Relaxed point defects in ZnAl4S7 (Pmn21)

Each is one defect in a periodic cell, named by the atoms that it adds and removes. Nearby atoms may have rearranged, and its site needn't be the most stable one. Unless it was free, the lattice is the bulk crystal's, which may come from another functional.

Zn in place of one S atom (Al32S55Zn9, charge -3, atomic moments summing to 0.4 μB), relaxed in r2SCAN+rVV10:
96
Lattice="0 -12.7711 0 0 -6.3855 12.1588 -14.8857 0 0" pbc="T T T"
Zn -14.411 -6.294 0.086
Zn -14.607 -10.215 0.252
Zn -13.493 -8.265 1.172
S -11.38 -11.537 2.035
S -9.457 -8.354 2.039
S -1.892 -2.095 2.031
S -9.399 -1.86 2.038
S -3.75 -11.69 2.111
S -5.515 -8.484 2.082
S -3.664 -5.352 2.109
S -11.168 -5.159 2.091
S -5.533 -2.111 2.079
S -13.106 -1.965 2.053
S -0.135 -11.826 2.185
S -1.814 -8.518 2.175
S -14.855 -5.246 2.373
Al -11.577 -7.439 2.539
Al -13.361 -10.311 2.643
Al -3.642 -13.857 2.827
Al -11.352 -13.686 2.788
Al -1.831 -4.134 2.812
Al -13.041 -4.023 2.787
Al -1.843 -10.619 2.867
Al -3.615 -7.501 2.853
Zn -7.495 -7.976 3.021
Zn -7.457 -14.314 3.066
S -12.986 -10.602 5.013
S -11.193 -7.367 4.97
S -3.785 -13.791 5.132
S -11.132 -13.728 5.091
S -9.3 -10.615 5.15
S -9.263 -4.225 5.101
S -2.01 -4.167 5.093
S -12.901 -4.066 5.087
S -5.636 -10.665 5.21
S -1.965 -10.629 5.151
S -7.464 -7.429 5.212
S -3.776 -7.416 5.153
S -5.647 -4.279 5.194
S -7.443 -13.8 5.252
Al -9.337 -14.942 5.83
Al -9.395 -8.527 5.783
Al -11.096 -5.245 5.766
Al -5.593 -14.98 5.884
Al -11.146 -11.563 5.855
Al -3.809 -11.637 5.937
Al -5.614 -8.585 5.878
Al -3.813 -5.248 5.9
Zn 0.001 -4.613 5.974
Zn -14.857 -11.05 6.115
S -9.396 -14.857 8.101
S -5.521 -14.883 8.149
S -5.512 -8.468 8.139
S -9.396 -8.434 8.068
S -11.2 -5.357 8.065
S -0.029 -5.318 8.097
S -1.837 -14.916 8.185
S -3.648 -11.766 8.224
S -14.844 -11.729 8.248
S -11.222 -11.718 8.163
S -13.064 -8.532 8.227
S -3.643 -5.38 8.19
S -1.81 -8.608 8.34
S -13.096 -14.925 8.353
Al -13.039 -17.051 8.897
Al -11.271 -13.873 8.921
Al -11.282 -7.484 8.912
Al -1.816 -16.966 8.967
Al -3.617 -13.927 8.951
Al -13.028 -10.578 9.029
Al -3.6 -7.54 8.958
Zn -7.468 -14.422 9.149
Al -1.795 -10.677 9.105
Zn -7.473 -8.016 9.113
S -13.177 -17.861 10.955
S -1.786 -17.155 11.198
S -9.381 -17.023 11.181
S -3.773 -13.891 11.231
S -11.044 -13.744 11.185
S -5.44 -10.67 11.215
S -10.999 -7.471 11.18
S -3.722 -7.419 11.239
S -5.594 -17.094 11.258
S -7.432 -13.878 11.322
S -1.615 -11.132 11.282
S -13.046 -10.78 11.257
S -9.173 -10.675 11.285
S -7.368 -7.478 11.292
Al -11.176 -18.053 11.924
Al -3.715 -17.998 11.958
Al -9.319 -14.991 11.983
Al -5.585 -15.035 11.977
Al -3.643 -11.702 11.961
Al -11.078 -11.55 11.956
Al -9.226 -8.605 11.963
Al -5.514 -8.622 11.965

Zn in place of one S atom (Al32S55Zn9, charge -1, atomic moments summing to 0.6 μB), relaxed in r2SCAN+rVV10:
96
Lattice="0 -12.7711 0 0 -6.3855 12.1588 -14.8857 0 0" pbc="T T T"
Zn -14.717 -10.261 0.066
S -11.15 -11.719 2.078
S -3.562 -11.626 2.105
S -14.671 -11.281 2.15
S -9.365 -8.526 2.051
S -5.5 -8.405 2.072
S -11.427 -5.668 2.097
S -3.701 -5.223 2.086
S -12.996 -2.158 2.055
S -9.356 -2.135 2.109
S -5.469 -1.969 2.072
S -1.755 -1.994 2.127
S -1.812 -8.346 2.169
S -0.051 -5.286 2.247
Al -11.258 -13.879 2.837
Al -11.441 -7.883 2.846
Al -13.057 -4.209 2.818
Al -1.841 -4.069 2.815
Al -3.558 -13.789 2.851
Al -1.748 -10.434 2.858
Al -12.776 -10.209 2.869
Al -3.649 -7.364 2.85
Zn -7.426 -14.352 3.08
Zn -7.46 -7.98 3.072
S -11.13 -13.828 5.142
S -3.757 -13.758 5.144
S -12.9 -10.658 5.136
S -1.89 -10.619 5.117
S -11.128 -7.492 5.135
S -3.776 -7.367 5.139
S -12.93 -4.271 5.089
S -9.267 -4.299 5.104
S -1.969 -4.182 5.093
S -9.246 -10.7 5.17
S -5.596 -10.623 5.154
S -5.637 -4.234 5.157
S -7.457 -13.817 5.264
S -7.465 -7.442 5.253
Al -11.064 -5.318 5.825
Al -9.308 -15.021 5.863
Al -5.578 -14.946 5.881
Al -11.053 -11.674 5.924
Al -3.786 -11.596 5.895
Al -9.305 -8.64 5.891
Al -5.586 -8.565 5.886
Al -3.821 -5.205 5.888
Zn -14.842 -11.086 6.15
Zn -0.015 -4.699 6.052
S -9.374 -14.925 8.134
S -5.489 -14.84 8.148
S -5.498 -8.44 8.146
S -11.176 -5.409 8.119
S -1.787 -14.857 8.229
S -11.218 -11.799 8.219
S -3.652 -11.694 8.189
S -9.361 -8.568 8.157
S -13.054 -8.543 8.243
S -1.821 -8.482 8.19
S -3.686 -5.301 8.176
S -0.026 -5.343 8.186
S -13.094 -14.968 8.304
S -0.001 -11.698 8.31
Al -13.013 -17.069 8.919
Al -1.835 -16.935 8.929
Al -11.268 -13.97 8.946
Al -3.595 -13.859 8.926
Al -11.239 -7.554 8.934
Al -3.602 -7.463 8.929
Al -13.014 -10.589 9.017
Al -1.84 -10.518 8.995
Zn -7.444 -14.415 9.148
Zn -7.442 -8.032 9.165
S -13.044 -17.714 11.058
S -1.85 -17.232 11.143
S -9.268 -17.097 11.17
S -11.145 -13.939 11.242
S -3.741 -13.79 11.223
S -5.618 -10.657 11.247
S -1.863 -10.613 11.249
S -11.021 -7.545 11.217
S -3.764 -7.414 11.218
S -5.616 -17.05 11.294
S -7.443 -13.857 11.319
S -12.994 -10.719 11.262
S -7.448 -7.51 11.345
S -9.262 -10.82 11.368
Al -11.029 -18.139 11.946
Al -3.766 -11.596 11.935
Al -3.766 -18.01 11.965
Al -9.274 -15.062 11.961
Al -5.564 -14.975 11.968
Zn -0.079 -14.258 11.975
Zn -0.016 -11.861 12.009
Al -11.141 -11.76 11.995
Al -9.261 -8.731 12.006
Al -5.557 -8.599 11.973

One Al vacancy (Al31S56Zn8, charge -3), relaxed in r2SCAN+rVV10:
95
Lattice="0 -12.7711 0 0 -6.3855 12.1588 -14.8857 0 0" pbc="T T T"
Zn -14.819 -4.793 0.048
Zn -14.642 -10.322 0.312
S -13.342 -8.828 1.444
S -9.394 -2.119 2.05
S -11.22 -11.735 2.075
S -3.712 -11.704 2.101
S -5.537 -8.483 2.075
S -9.537 -8.388 2.093
S -11.254 -5.393 2.083
S -3.682 -5.352 2.088
S -13.143 -2.076 2.136
S -5.517 -2.095 2.068
S -1.867 -2.124 2.063
S -0.101 -11.833 2.2
S -1.848 -8.506 2.169
S -14.878 -5.315 2.217
Al -13.141 -10.586 2.686
Al -11.305 -13.886 2.786
Al -3.63 -13.868 2.825
Al -12.921 -4.177 2.772
Al -1.845 -4.175 2.815
Al -1.831 -10.594 2.855
Al -3.662 -7.522 2.85
Zn -7.594 -8.098 2.978
Zn -7.479 -1.627 3.055
S -12.938 -10.586 4.988
S -11.127 -13.79 5.094
S -3.767 -13.805 5.125
S -1.93 -10.654 5.133
S -3.769 -7.422 5.148
S -9.24 -4.276 5.149
S -1.931 -4.261 5.077
S -12.874 -4.221 5.071
S -7.449 -13.834 5.226
S -9.212 -10.662 5.225
S -5.611 -10.661 5.174
S -11.169 -7.474 5.15
S -7.447 -7.471 5.181
S -5.607 -4.275 5.173
Al -11.071 -11.609 5.812
Al -9.385 -8.538 5.83
Al -11.04 -5.395 5.804
Al -9.332 -14.999 5.851
Al -5.595 -14.979 5.874
Al -3.806 -11.643 5.89
Al -5.626 -8.581 5.866
Al -3.791 -5.256 5.889
Zn -14.816 -4.681 6.016
Zn -14.818 -11.093 6.065
S -9.397 -14.825 8.107
S -5.529 -14.83 8.136
S -11.27 -11.742 8.111
S -9.343 -8.514 8.135
S -5.503 -8.435 8.138
S -11.161 -5.333 8.134
S -1.832 -14.864 8.175
S -14.876 -11.683 8.239
S -3.672 -11.722 8.183
S -13.072 -8.468 8.222
S -1.818 -8.492 8.189
S -3.635 -5.314 8.185
S -0.015 -5.301 8.158
S -13.094 -14.934 8.374
Al -3.627 -13.89 8.929
Al -1.838 -10.551 8.916
Al -13.018 -10.526 8.924
Al -11.22 -7.489 8.881
Al -3.608 -7.479 8.92
Al -13.001 -17.048 8.953
Al -1.793 -16.914 8.962
Al -11.271 -13.877 8.97
Zn -7.485 -14.411 9.168
Zn -7.452 -8.009 9.164
S -13.169 -17.83 11.034
S -5.548 -17.055 11.223
S -9.378 -17.007 11.176
S -1.792 -17.038 11.213
S -11.064 -13.772 11.203
S -3.763 -13.82 11.217
S -12.924 -10.688 11.163
S -9.223 -10.708 11.208
S -1.887 -10.721 11.177
S -5.573 -10.636 11.216
S -10.993 -7.485 11.18
S -3.716 -7.396 11.211
S -7.438 -13.885 11.328
S -7.395 -7.444 11.338
Al -11.124 -18.077 11.936
Al -9.239 -8.666 11.944
Al -3.699 -17.976 11.955
Al -5.591 -15.005 11.981
Al -3.793 -11.659 11.959
Al -5.536 -8.577 11.957
Al -9.328 -15.007 12.111
Al -11.035 -11.642 12.078

One Al vacancy (Al31S56Zn8, charge -1), relaxed in r2SCAN+rVV10:
95
Lattice="0 -12.7711 0 0 -6.3855 12.1588 -14.8857 0 0" pbc="T T T"
Zn -14.806 -11.013 0.027
S -5.401 -8.544 2.017
S -9.416 -1.977 1.997
S -5.542 -1.95 1.998
S -3.535 -11.677 2.056
S -11.162 -11.597 2.108
S -9.398 -8.248 2.077
S -3.704 -5.285 2.063
S -11.196 -5.184 2.078
S -1.82 -2.064 2.087
S -14.669 -11.297 2.242
S -1.736 -8.363 2.155
S -14.874 -5.248 2.156
S -13.177 -1.921 2.167
Al -12.962 -4.057 2.691
Al -11.307 -13.794 2.825
Al -3.616 -13.842 2.809
Al -3.61 -7.445 2.806
Al -1.85 -4.136 2.796
Al -1.782 -10.425 2.862
Zn -7.414 -8.083 2.891
Zn -7.491 -14.339 3.034
Al -12.782 -10.334 3.159
S -12.478 -8.083 3.349
S -12.995 -4.293 5.004
S -11.088 -13.953 5.124
S -3.793 -13.83 5.099
S -9.283 -10.824 5.089
S -5.656 -10.716 5.105
S -1.941 -10.684 5.112
S -7.5 -7.549 5.122
S -3.81 -7.461 5.097
S -9.298 -4.497 5.129
S -5.642 -4.323 5.108
S -1.96 -4.315 5.062
S -7.495 -13.963 5.244
S -11.461 -7.748 5.165
S -12.965 -11.046 5.258
Al -9.371 -8.723 5.659
Al -11.203 -5.429 5.7
Al -5.652 -8.644 5.817
Al -3.839 -5.304 5.845
Al -9.325 -15.203 5.862
Al -5.596 -15.044 5.852
Al -3.849 -11.671 5.854
Al -10.992 -11.846 5.984
Zn -0.007 -4.786 6.05
Zn -0.086 -11.299 6.176
S -9.464 -8.462 7.956
S -11.283 -5.412 8.037
S -9.389 -14.961 8.129
S -5.501 -14.906 8.112
S -1.821 -14.896 8.144
S -3.692 -11.742 8.146
S -5.563 -8.489 8.083
S -1.866 -8.512 8.13
S -3.684 -5.348 8.139
S -13.048 -14.868 8.18
S -11.164 -11.781 8.246
S -13.159 -8.55 8.237
S -0.004 -5.336 8.234
S -0.043 -11.773 8.357
Al -13.023 -16.943 8.849
Al -1.849 -16.953 8.879
Al -3.623 -13.906 8.886
Al -13.031 -10.614 8.932
Al -1.88 -10.551 8.915
Al -11.33 -7.536 8.869
Al -3.665 -7.517 8.866
Al -11.235 -13.945 9.004
Zn -7.548 -8.045 9.041
Zn -7.456 -14.485 9.142
S -1.878 -17.088 11.15
S -12.893 -17.009 11.126
S -9.302 -10.618 11.125
S -5.567 -17.055 11.183
S -9.21 -17.011 11.231
S -3.722 -13.797 11.178
S -12.953 -10.709 11.17
S -5.657 -10.65 11.21
S -1.974 -10.604 11.173
S -11.128 -7.375 11.163
S -7.476 -7.439 11.209
S -3.774 -7.435 11.162
S -11.066 -13.813 11.262
S -7.387 -13.844 11.28
Al -11.012 -17.986 11.949
Al -3.777 -18.042 11.93
Al -5.543 -14.992 11.92
Al -3.843 -11.631 11.925
Al -9.329 -8.591 11.9
Al -5.624 -8.575 11.894
Al -9.233 -14.973 12.098
Al -11.04 -11.626 12.056
Zn -0.019 -11.106 12.146

One Al vacancy (Al31S56Zn8, charge +1), relaxed in r2SCAN+rVV10:
95
Lattice="0 -12.7711 0 0 -6.3855 12.1588 -14.8857 0 0" pbc="T T T"
Zn -14.824 -10.965 0.017
S -10.731 -5.364 1.884
S -12.56 -2.654 1.861
S -2.011 -8.43 2.031
S -5.761 -8.234 2.034
S -9.701 -7.282 1.975
S -5.39 -2.061 2.005
S -9.172 -1.921 1.999
S -3.555 -11.764 2.069
S -14.833 -5.515 2.091
S -3.661 -5.253 2.06
S -11.377 -11.818 2.165
S -14.754 -11.26 2.241
S -1.607 -2.128 2.19
Al -11.15 -14.02 2.839
Al -3.476 -13.926 2.819
Al -3.779 -7.414 2.8
Al -12.882 -4.608 2.805
Al -1.752 -4.23 2.807
Al -1.892 -10.432 2.873
Zn -7.608 -7.334 2.97
Zn -7.263 -14.29 3.075
Al -12.877 -10.408 3.211
S -12.485 -8.137 3.438
S -9.334 -10.82 4.967
S -12.998 -4.505 5.037
S -11.117 -14.03 5.116
S -3.771 -13.837 5.109
S -5.693 -10.718 5.068
S -1.992 -10.637 5.126
S -3.864 -7.467 5.082
S -9.359 -4.538 5.059
S -1.923 -4.404 5.064
S -5.644 -4.322 5.098
S -7.589 -7.509 5.219
S -7.485 -13.975 5.283
S -13.027 -11.057 5.309
S -11.467 -7.816 5.266
Al -9.305 -15.247 5.841
Al -9.389 -8.793 5.752
Al -5.684 -8.658 5.797
Al -11.166 -5.509 5.845
Al -3.852 -5.317 5.848
Al -5.566 -15.051 5.872
Al -11.018 -11.869 5.889
Al -3.888 -11.668 5.85
Zn -0.044 -4.951 6.114
Zn -0.177 -11.355 6.18
S -9.459 -8.521 8.023
S -9.415 -15.07 8.122
S -13.096 -14.932 8.07
S -5.503 -14.943 8.134
S -1.839 -14.888 8.142
S -3.716 -11.736 8.149
S -5.548 -8.498 8.061
S -1.856 -8.517 8.121
S -11.235 -5.413 8.136
S -3.688 -5.344 8.136
S -11.165 -11.797 8.16
S -13.15 -8.522 8.266
S -0.013 -5.373 8.315
S -0.06 -11.799 8.363
Al -11.285 -13.972 8.816
Al -13.039 -16.961 8.873
Al -1.866 -16.936 8.895
Al -3.639 -13.897 8.897
Al -13.054 -10.621 8.855
Al -1.897 -10.551 8.916
Al -11.309 -7.557 8.929
Al -3.651 -7.513 8.857
Zn -7.502 -8.045 9.046
Zn -7.475 -14.464 9.075
S -9.222 -10.517 11.019
S -11.223 -13.742 11.104
S -12.954 -10.635 11.118
S -1.898 -17.009 11.165
S -12.869 -16.942 11.155
S -3.795 -13.773 11.192
S -7.463 -13.703 11.187
S -5.627 -10.606 11.184
S -1.946 -10.598 11.184
S -7.39 -7.365 11.196
S -3.73 -7.377 11.156
S -11.019 -7.285 11.2
S -5.615 -16.987 11.287
Al -10.998 -11.547 11.736
Al -3.788 -17.99 11.946
S -9.16 -16.811 11.86
Al -5.651 -14.897 11.933
Al -3.833 -11.604 11.924
Al -9.215 -8.509 11.904
Al -5.552 -8.539 11.892
Al -9.368 -14.645 11.993
Al -11.039 -17.928 12.068
Zn -14.883 -11.178 12.116

One Al vacancy (Al31S56Zn8, charge +3), loosely relaxed in r2SCAN+rVV10:
95
Lattice="0 -12.7711 0 0 -6.3855 12.1588 -14.8857 0 0" pbc="T T T"
Zn -0.019 -10.914 0.025
S -11.348 -4.613 1.823
S -12.463 -2.777 1.865
S -9.742 -8.056 1.969
S -0.141 -5.485 1.96
S -9.106 -2.168 2.032
S -5.325 -2.072 2.045
S -11.129 -11.9 2.056
S -3.51 -11.733 2.077
S -5.758 -8.451 2.078
S -2.002 -8.366 2.063
S -3.83 -5.281 2.053
S -14.665 -11.209 2.228
S -1.614 -2.146 2.189
S -11.682 -8.285 2.717
Al -10.946 -14.024 2.843
Al -3.844 -7.453 2.819
Al -1.946 -4.233 2.773
Al -3.448 -13.879 2.851
Al -12.622 -10.428 2.918
Al -1.848 -10.382 2.852
Al -13.289 -4.63 2.973
Zn -7.21 -14.385 3.106
Zn -7.734 -8.21 3.146
S -9.323 -10.717 5.027
S -2.02 -4.403 5.04
S -11.163 -14.012 5.076
S -3.785 -13.828 5.131
S -12.945 -10.818 5.116
S -5.744 -10.714 5.133
S -2.02 -10.592 5.09
S -3.931 -7.452 5.104
S -9.485 -4.54 5.078
S -13.116 -4.575 5.16
S -5.735 -4.305 5.166
S -7.531 -13.964 5.275
S -7.675 -7.551 5.299
Al -11.036 -11.831 5.789
Al -3.904 -11.661 5.839
Al -9.33 -15.242 5.869
Al -5.602 -15.026 5.904
Zn -0.112 -11.288 5.94
Al -5.707 -8.656 5.872
S -11.622 -7.868 5.946
Al -3.933 -5.304 5.878
Al -9.376 -8.815 6.1
Al -11.21 -5.452 6.061
Zn -0.209 -4.895 6.207
S -12.663 -8.285 7.807
S -13.11 -14.893 8.067
S -9.415 -14.915 8.122
S -11.136 -11.757 8.073
S -3.702 -11.702 8.131
S 0 -11.677 8.149
S -5.395 -8.515 8.114
S -5.53 -14.882 8.16
S -1.828 -14.823 8.177
S -1.7 -8.452 8.157
S -3.674 -5.312 8.165
S -9.232 -8.628 8.339
S -11.132 -5.206 8.308
S -0.018 -5.321 8.395
Al -12.993 -10.591 8.6
Al -11.32 -13.926 8.845
Al -1.89 -10.518 8.841
Al -1.889 -16.864 8.943
Al -3.654 -13.863 8.918
Al -3.525 -7.466 8.888
Al -13.072 -16.877 8.976
Al -10.93 -7.345 9.008
Zn -7.473 -14.386 9.14
Zn -7.236 -8.032 9.218
S -13.007 -10.366 10.861
S -11.315 -13.677 11.137
S -2.001 -10.669 11.1
S -12.903 -16.943 11.235
S -1.964 -16.907 11.203
S -3.896 -13.798 11.208
S -9.189 -10.652 11.159
S -5.674 -10.575 11.171
S -11.053 -7.438 11.246
S -3.664 -7.383 11.189
S -5.652 -17.057 11.257
S -9.261 -16.968 11.287
S -7.568 -13.79 11.316
S -7.348 -7.339 11.341
Al -11.144 -11.44 11.631
Al -11.041 -18.025 11.929
Al -9.481 -14.882 11.871
Al -3.914 -11.638 11.908
Al -9.126 -8.597 11.918
Al -5.484 -8.542 11.945
Al -3.807 -17.995 11.958
Al -5.719 -14.993 11.969
Zn -0.002 -11.039 11.989

One Al vacancy (Al31S56Zn8, charge -2, atomic moments summing to 0.6 μB), relaxed in r2SCAN+rVV10:
95
Lattice="0 -12.7711 0 0 -6.3855 12.1588 -14.8857 0 0" pbc="T T T"
Zn -14.822 -4.798 0.044
Zn -14.682 -10.393 0.3
S -13.484 -8.825 1.538
S -9.364 -2.092 2.045
S -11.243 -11.734 2.076
S -3.724 -11.737 2.096
S -1.882 -8.555 2.126
S -5.572 -8.486 2.074
S -9.601 -8.204 2.065
S -11.173 -5.36 2.07
S -3.672 -5.368 2.083
S -13.084 -2.143 2.099
S -5.502 -2.13 2.063
S -1.849 -2.147 2.064
S -0.109 -11.868 2.188
S -14.868 -5.351 2.215
Al -13.164 -10.648 2.728
Al -11.28 -13.901 2.795
Al -3.623 -13.901 2.826
Al -3.678 -7.531 2.846
Al -12.933 -4.235 2.811
Al -1.839 -4.196 2.823
Al -1.859 -10.633 2.859
Zn -7.618 -8.028 2.98
Zn -7.444 -1.625 3.063
S -12.942 -10.584 5.003
S -11.12 -13.791 5.094
S -3.759 -13.811 5.125
S -1.931 -10.657 5.129
S -3.765 -7.427 5.138
S -9.245 -4.273 5.136
S -1.919 -4.276 5.082
S -12.884 -4.234 5.092
S -7.441 -13.83 5.233
S -5.613 -10.662 5.161
S -9.229 -10.636 5.157
S -11.175 -7.455 5.157
S -7.452 -7.461 5.186
S -5.604 -4.277 5.164
Al -11.061 -11.609 5.802
Al -9.385 -8.53 5.831
Al -11.031 -5.379 5.833
Al -9.316 -15 5.855
Al -5.585 -14.984 5.875
Al -3.812 -11.648 5.889
Al -5.62 -8.585 5.859
Al -3.791 -5.259 5.886
Zn -14.829 -11.099 6.075
Zn -14.825 -4.702 6.053
S -9.387 -14.852 8.117
S -5.513 -14.842 8.135
S -11.244 -11.739 8.105
S -9.341 -8.536 8.132
S -5.498 -8.434 8.127
S -1.818 -14.862 8.168
S -14.863 -11.688 8.246
S -3.665 -11.719 8.181
S -13.064 -8.471 8.216
S -1.805 -8.492 8.183
S -11.14 -5.331 8.16
S -3.628 -5.315 8.183
S -0.003 -5.312 8.199
S -13.092 -14.927 8.32
Al -12.992 -17.027 8.936
Al -11.271 -13.884 8.931
Al -3.615 -13.888 8.922
Al -13.007 -10.53 8.917
Al -1.831 -10.549 8.915
Al -11.21 -7.499 8.876
Al -3.598 -7.481 8.911
Al -1.793 -16.909 8.959
Zn -7.465 -14.414 9.157
Zn -7.443 -8.019 9.156
S -13.108 -17.735 11.053
S -5.552 -17.055 11.217
S -1.808 -17.013 11.217
S -11.113 -13.809 11.189
S -3.762 -13.821 11.213
S -12.92 -10.689 11.164
S -9.211 -10.722 11.21
S -1.882 -10.717 11.177
S -5.564 -10.639 11.201
S -10.988 -7.491 11.179
S -3.704 -7.4 11.205
S -9.29 -17.02 11.288
S -7.434 -13.863 11.316
S -7.387 -7.454 11.329
Al -11.077 -18.094 11.936
Al -3.709 -17.987 11.949
Al -9.224 -8.672 11.942
Al -5.589 -15.004 11.972
Al -11.034 -11.664 12.026
Al -3.789 -11.662 11.952
Al -5.524 -8.585 11.95
Al -9.321 -14.966 12.075

One Al vacancy (Al31S56Zn8, atomic moments summing to 0.6 μB), loosely relaxed in r2SCAN+rVV10:
95
Lattice="0 -12.7711 0 0 -6.3855 12.1588 -14.8857 0 0" pbc="T T T"
Zn -14.814 -10.991 0.03
S -5.442 -8.536 2.018
S -9.448 -8.137 2.039
S -9.394 -2.033 2.018
S -5.512 -1.969 2.001
S -3.529 -11.684 2.062
S -11.152 -11.62 2.109
S -1.764 -8.363 2.145
S -11.215 -5.305 2.057
S -3.722 -5.284 2.061
S -0.017 -5.3 2.146
S -1.788 -2.072 2.104
S -13.087 -2.037 2.097
S -14.655 -11.268 2.25
Al -13.012 -4.152 2.73
Al -11.274 -13.828 2.83
Al -3.593 -13.847 2.816
Al -3.636 -7.443 2.807
Al -1.867 -4.147 2.798
Al -1.792 -10.418 2.868
Zn -7.449 -8.082 2.904
Zn -7.455 -14.361 3.035
Al -12.753 -10.345 3.143
S -12.442 -8.018 3.42
S -9.306 -10.801 5.048
S -13.019 -4.335 5.02
S -11.112 -13.944 5.124
S -3.788 -13.828 5.104
S -5.663 -10.712 5.107
S -1.949 -10.673 5.114
S -7.508 -7.54 5.129
S -3.82 -7.452 5.098
S -9.332 -4.477 5.091
S -5.664 -4.32 5.111
S -1.984 -4.301 5.063
S -7.498 -13.954 5.24
S -11.43 -7.728 5.214
S -12.966 -10.96 5.266
Al -9.334 -8.737 5.728
Al -5.594 -15.039 5.85
Al -5.647 -8.642 5.82
Al -11.201 -5.392 5.768
Al -9.324 -15.187 5.856
Al -3.856 -11.669 5.856
Al -3.86 -5.296 5.852
Al -11.006 -11.829 5.965
Zn -0.053 -4.785 6.066
Zn -0.097 -11.3 6.167
S -9.446 -8.486 8.004
S -9.389 -14.989 8.123
S -13.058 -14.885 8.143
S -5.495 -14.903 8.108
S -3.695 -11.731 8.148
S -5.543 -8.488 8.084
S -1.848 -8.504 8.133
S -11.269 -5.403 8.078
S -3.686 -5.343 8.145
S -1.819 -14.891 8.151
S -11.159 -11.783 8.231
S -13.129 -8.551 8.205
S -0.011 -5.341 8.244
S -0.039 -11.772 8.348
Al -13.04 -16.943 8.861
Al -1.856 -16.944 8.891
Al -3.622 -13.896 8.887
Al -13.033 -10.619 8.916
Al -1.883 -10.544 8.912
Al -11.317 -7.539 8.891
Al -3.648 -7.51 8.872
Al -11.245 -13.961 8.951
Zn -7.45 -14.477 9.118
Zn -7.51 -8.034 9.052
S -12.89 -16.998 11.135
S -5.576 -17.058 11.189
S -1.885 -17.064 11.162
S -11.101 -13.849 11.218
S -3.733 -13.798 11.181
S -12.963 -10.692 11.165
S -9.298 -10.65 11.181
S -5.665 -10.65 11.204
S -1.982 -10.6 11.172
S -11.128 -7.389 11.181
S -7.473 -7.446 11.223
S -3.768 -7.429 11.168
S -9.192 -17.023 11.284
S -7.397 -13.837 11.26
Al -11.019 -17.993 11.945
Al -3.779 -18.038 11.936
Al -5.553 -14.993 11.915
Al -3.853 -11.633 11.922
Al -9.319 -8.598 11.913
Al -5.61 -8.58 11.899
Al -11.074 -11.675 11.981
Al -9.241 -14.957 12.054
Zn -0.035 -11.119 12.139

One Al vacancy (Al31S56Zn8, charge +2, atomic moments summing to 0.6 μB), relaxed in r2SCAN+rVV10:
95
Lattice="0 -12.7711 0 0 -6.3855 12.1588 -14.8857 0 0" pbc="T T T"
Zn -14.883 -10.982 -0.001
S -9.752 -8.166 1.938
S -11.306 -4.644 1.908
S -12.398 -2.795 1.866
S -11.147 -11.921 2.014
S -2.033 -8.408 2.049
S -9.09 -2.132 2.01
S -5.331 -2.089 2.04
S -3.508 -11.76 2.087
S -5.779 -8.451 2.089
S -0.127 -5.528 2.09
S -3.819 -5.306 2.082
S -14.676 -11.256 2.21
S -1.623 -2.18 2.194
S -11.769 -8.336 2.44
Al -3.853 -7.48 2.841
Al -1.939 -4.256 2.824
Al -10.923 -14.007 2.857
Al -3.45 -13.905 2.854
Al -12.635 -10.459 2.886
Al -1.838 -10.414 2.861
Al -13.273 -4.575 3.032
Zn -7.208 -14.367 3.105
Zn -7.764 -8.248 3.178
S -9.301 -10.614 5.033
S -11.122 -13.875 5.087
S -3.749 -13.826 5.138
S -12.927 -10.668 5.103
S -5.686 -10.697 5.12
S -1.978 -10.608 5.101
S -3.886 -7.452 5.124
S -9.377 -4.353 5.059
S -1.993 -4.393 5.084
S -13.049 -4.339 5.196
S -5.688 -4.28 5.16
S -7.458 -13.866 5.267
S -7.577 -7.478 5.274
S -11.365 -7.555 5.537
Al -11.036 -11.68 5.817
Al -9.292 -15.09 5.869
Al -5.577 -15.002 5.904
Al -3.864 -11.656 5.854
Al -5.683 -8.645 5.877
Al -3.908 -5.301 5.899
Zn -0.044 -11.203 6.001
Al -9.402 -8.629 5.991
Al -11.097 -5.35 5.974
Zn -0.122 -4.845 6.194
S -12.992 -8.416 8.044
S -13.11 -14.889 8.096
S -9.414 -14.878 8.122
S -11.206 -11.715 8.101
S -5.47 -8.509 8.128
S -5.533 -14.901 8.166
S -1.844 -14.848 8.194
S -3.72 -11.72 8.151
S -0.023 -11.718 8.188
S -9.337 -8.606 8.249
S -1.771 -8.492 8.176
S -3.688 -5.334 8.184
S -11.166 -5.274 8.26
S -0.02 -5.33 8.372
Al -13.067 -10.541 8.745
Al -11.325 -13.88 8.835
Al -13.048 -16.905 8.937
Al -1.884 -16.898 8.939
Al -3.664 -13.881 8.93
Al -1.89 -10.561 8.873
Al -11.166 -7.468 8.894
Al -3.582 -7.498 8.901
Zn -7.474 -14.377 9.138
Zn -7.371 -8.017 9.158
S -13.041 -10.546 11.015
S -11.274 -13.723 11.137
S -1.989 -10.728 11.142
S -12.899 -16.969 11.204
S -9.248 -17.024 11.241
S -1.955 -16.958 11.201
S -3.894 -13.822 11.222
S -9.213 -10.66 11.161
S -5.67 -10.614 11.187
S -11.079 -7.47 11.193
S -3.686 -7.415 11.2
S -5.646 -17.084 11.279
S -7.552 -13.824 11.321
S -7.366 -7.373 11.305
Al -11.125 -11.512 11.716
Al -9.458 -14.946 11.845
Al -11.043 -18.075 11.875
Al -3.911 -11.663 11.937
Al -9.173 -8.591 11.887
Al -5.515 -8.569 11.936
Al -3.8 -18.026 11.968
Al -5.711 -15.018 11.984
Zn -0.031 -11.198 12.082
